Relaxed structures from a DFT study of a single Cu adatom on Cu(111) with Mg in a quarter of its top layer

They can include metastable forms and reference structures, such as a clean host or a free molecule. Learned potentials proposed many of the starting structures, and made any amorphous part.

A clean slab (Cu60Mg4), relaxed in r2SCAN+rVV10 with the first 32 atoms held:
64
Lattice="10.0709 0 0 5.0354 8.7217 0 0 0 21.7" pbc="T T F"
Cu 1.259 0.727 2
Cu 3.777 0.727 2
Cu 6.294 0.727 2
Cu 8.812 0.727 2
Cu 2.518 2.907 2
Cu 5.035 2.907 2
Cu 7.553 2.907 2
Cu 10.071 2.907 2
Cu 3.777 5.088 2
Cu 6.294 5.088 2
Cu 8.812 5.088 2
Cu 11.33 5.088 2
Cu 5.035 7.268 2
Cu 7.553 7.268 2
Cu 10.071 7.268 2
Cu 12.589 7.268 2
Cu 2.518 1.454 4.056
Cu 5.035 1.454 4.056
Cu 7.553 1.454 4.056
Cu 10.071 1.454 4.056
Cu 3.777 3.634 4.056
Cu 6.294 3.634 4.056
Cu 8.812 3.634 4.056
Cu 11.33 3.634 4.056
Cu 5.035 5.814 4.056
Cu 7.553 5.814 4.056
Cu 10.071 5.814 4.056
Cu 12.589 5.814 4.056
Cu 6.294 7.995 4.056
Cu 8.812 7.995 4.056
Cu 11.33 7.995 4.056
Cu 13.848 7.995 4.056
Cu 0.013 0.008 6.103
Cu 2.504 0.008 6.103
Cu 5.049 0.008 6.103
Cu 7.54 0.008 6.103
Cu 1.259 2.165 6.103
Cu 3.777 2.18 6.066
Cu 6.294 2.165 6.103
Cu 8.812 2.18 6.066
Cu 2.531 4.369 6.103
Cu 5.022 4.369 6.103
Cu 7.567 4.369 6.103
Cu 10.057 4.369 6.103
Cu 3.777 6.526 6.103
Cu 6.294 6.541 6.066
Cu 8.812 6.526 6.103
Cu 11.33 6.541 6.066
Cu 3.777 0.732 8.083
Cu 8.812 0.732 8.083
Cu 2.522 2.905 8.083
Cu 5.031 2.905 8.083
Cu 7.557 2.905 8.083
Cu 10.067 2.905 8.083
Cu 6.294 5.092 8.083
Cu 11.33 5.092 8.083
Cu 5.04 7.266 8.083
Cu 7.549 7.266 8.083
Cu 10.075 7.266 8.083
Cu 12.585 7.266 8.083
Mg 1.259 0.727 8.786
Mg 6.294 0.727 8.786
Mg 3.777 5.088 8.786
Mg 8.812 5.088 8.786

A clean slab (Cu60Mg4), relaxed in PBEsol with the first 32 atoms held:
64
Lattice="10.08 0 0 5.04 8.7295 0 0 0 21.7195" pbc="T T F"
Cu 1.26 0.727 2.002
Cu 3.78 0.727 2.002
Cu 6.3 0.727 2.002
Cu 8.82 0.727 2.002
Cu 2.52 2.91 2.002
Cu 5.04 2.91 2.002
Cu 7.56 2.91 2.002
Cu 10.08 2.91 2.002
Cu 3.78 5.092 2.002
Cu 6.3 5.092 2.002
Cu 8.82 5.092 2.002
Cu 11.34 5.092 2.002
Cu 5.04 7.275 2.002
Cu 7.56 7.275 2.002
Cu 10.08 7.275 2.002
Cu 12.6 7.275 2.002
Cu 2.52 1.455 4.059
Cu 5.04 1.455 4.059
Cu 7.56 1.455 4.059
Cu 10.08 1.455 4.059
Cu 3.78 3.637 4.059
Cu 6.3 3.637 4.059
Cu 8.82 3.637 4.059
Cu 11.34 3.637 4.059
Cu 5.04 5.82 4.059
Cu 7.56 5.82 4.059
Cu 10.08 5.82 4.059
Cu 12.6 5.82 4.059
Cu 6.3 8.002 4.059
Cu 8.82 8.002 4.059
Cu 11.34 8.002 4.059
Cu 13.86 8.002 4.059
Cu 0.013 0.007 6.104
Cu 2.507 0.007 6.104
Cu 5.053 0.007 6.104
Cu 7.547 0.007 6.104
Cu 1.26 2.168 6.104
Cu 3.78 2.182 6.072
Cu 6.3 2.168 6.104
Cu 8.82 2.182 6.072
Cu 2.533 4.372 6.104
Cu 5.027 4.372 6.104
Cu 7.572 4.372 6.104
Cu 10.067 4.372 6.104
Cu 3.78 6.533 6.104
Cu 6.3 6.547 6.072
Cu 8.82 6.533 6.104
Cu 11.34 6.547 6.072
Cu 3.78 0.732 8.088
Cu 8.82 0.732 8.088
Cu 2.524 2.908 8.088
Cu 5.036 2.908 8.088
Cu 7.564 2.908 8.088
Cu 10.076 2.908 8.088
Cu 6.3 5.096 8.088
Cu 11.34 5.096 8.088
Cu 5.044 7.272 8.088
Cu 7.556 7.272 8.088
Cu 10.084 7.272 8.088
Cu 12.596 7.272 8.088
Mg 1.26 0.727 8.762
Mg 6.3 0.727 8.762
Mg 3.78 5.092 8.762
Mg 8.82 5.092 8.762

A clean slab (Cu60Mg4), relaxed in RPBE with the first 32 atoms held:
64
Lattice="10.3891 0 0 5.1946 8.9972 0 0 0 22.3857" pbc="T T F"
Cu 1.299 0.75 2.063
Cu 3.896 0.75 2.063
Cu 6.493 0.75 2.063
Cu 9.091 0.75 2.063
Cu 2.597 2.999 2.063
Cu 5.194 2.999 2.063
Cu 7.792 2.999 2.063
Cu 10.389 2.999 2.063
Cu 3.896 5.248 2.063
Cu 6.493 5.248 2.063
Cu 9.091 5.248 2.063
Cu 11.688 5.248 2.063
Cu 5.195 7.498 2.063
Cu 7.792 7.498 2.063
Cu 10.389 7.498 2.063
Cu 12.986 7.498 2.063
Cu 2.597 1.5 4.184
Cu 5.195 1.5 4.184
Cu 7.792 1.5 4.184
Cu 10.389 1.5 4.184
Cu 3.896 3.749 4.184
Cu 6.493 3.749 4.184
Cu 9.091 3.749 4.184
Cu 11.688 3.749 4.184
Cu 5.195 5.998 4.184
Cu 7.792 5.998 4.184
Cu 10.389 5.998 4.184
Cu 12.986 5.998 4.184
Cu 6.493 8.248 4.184
Cu 9.091 8.248 4.184
Cu 11.688 8.248 4.184
Cu 14.285 8.248 4.184
Cu 0.011 0.006 6.285
Cu 2.586 0.006 6.285
Cu 5.206 0.006 6.285
Cu 7.781 0.006 6.285
Cu 1.299 2.236 6.285
Cu 3.896 2.249 6.257
Cu 6.493 2.236 6.285
Cu 9.091 2.249 6.257
Cu 2.608 4.505 6.285
Cu 5.183 4.505 6.285
Cu 7.803 4.505 6.285
Cu 10.378 4.505 6.285
Cu 3.896 6.735 6.285
Cu 6.493 6.748 6.257
Cu 9.091 6.735 6.285
Cu 11.688 6.748 6.257
Cu 3.896 0.754 8.338
Cu 9.091 0.754 8.338
Cu 2.601 2.997 8.338
Cu 5.191 2.997 8.338
Cu 7.795 2.997 8.338
Cu 10.386 2.997 8.338
Cu 6.493 5.253 8.338
Cu 11.688 5.253 8.338
Cu 5.198 7.496 8.338
Cu 7.788 7.496 8.338
Cu 10.393 7.496 8.338
Cu 12.983 7.496 8.338
Mg 1.299 0.75 8.916
Mg 6.493 0.75 8.916
Mg 3.896 5.248 8.916
Mg 9.091 5.248 8.916
